RaPtBr2Cl4 (C2)

This crystal was built from RaPdCl6 (R-3m; itself a constructed crystal) by replacing Pd by Pt, then replacing 33.3% of the Cl by Br in an ordered pattern.

Method
The geometry is from HSE06 (VASP, 450 eV cutoff) under symmetry constraints. Values from r2SCAN (VASP) and the machine-learned potential PET-MAD-S 1.6 follow a separate relaxation.

Computing times, on virtual CPUs of a shared Intel Xeon server
Method | k-points | One run
HSE06 (VASP) | 3×3×3 | 6 min on 12 CPUs
r2SCAN (VASP) | 4×4×4 | 3.4 min on 1 CPU
mBEEF (VASP) | 4×4×4 | 3.6 min on 1 CPU
DD-r2SCANH (VASP) | 2×2×2 | 2.8 min on 2 CPUs
PET-MAD-S 1.6 | n/a | under 1 s on 1 CPU
One run is the wall time to compute the 8-atom cell from scratch, at fixed geometry with those k-points, plus any analysis of its bands, orbitals and charges, which differs between methods. One run of DD-r2SCANH (VASP) leaves out the run for its permittivity. Semilocal runs correct the energies, forces and stresses of HSE06 (VASP) for a coarse k-mesh, and a single run's time leaves them out.

Spin-orbit coupling is left out of the properties listed below, though the crystal holds Pt and Ra. The formation energy's elemental references include the Br2 molecule. The HSE06 k-mesh is coarse, which can put its gap about 0.05 eV off.

Properties
Method | Band gap (eV) | Formation energy (eV/atom) | Volume per atom (Å³) | Harmonic-mean hole mass (m_e)
HSE06 | 2.50 | −1.275 | 30.63 | n/a
r2SCAN | 1.43 | −1.400 | 28.85 | 1.76
PET-MAD-S 1.6 | n/a | −1.447 | 29.23 | n/a

In HSE06 the gap is nearly direct; the valence edge is mainly Br p and Cl p. mBEEF in the program VASP disagrees on the harmonic-mean hole mass, giving 2.35 m_e. The hybrid DD-r2SCANH in the program VASP disagrees on the band gap, giving 3.23 eV.

Stability
At 0 K, PET-MAD-S 1.6 finds it unstable, with imaginary vibration at the zone centre (down to 29i cm⁻¹). Its HSE06 energy of mixing from RaPtCl6 and RaPtBr6 in the R-3m structure is +5 meV/atom.

Structure
data_RaPtBr2Cl4
_symmetry_space_group_name_H-M 'C2'
_symmetry_Int_Tables_number 5
_cell_length_a 7.893
_cell_length_b 10.458
_cell_length_c 6.38
_cell_angle_alpha 90
_cell_angle_beta 111.49
_cell_angle_gamma 90
loop_
_atom_site_label
_atom_site_fract_x
_atom_site_fract_y
_atom_site_fract_z
Cl1 0.1088 0.3434 0.7737
Br1 0.3758 0.1668 0.2086
Cl2 0.2213 0.0015 0.5464
Pt1 0 0.5018 0.5
Ra1 0 0.9747 0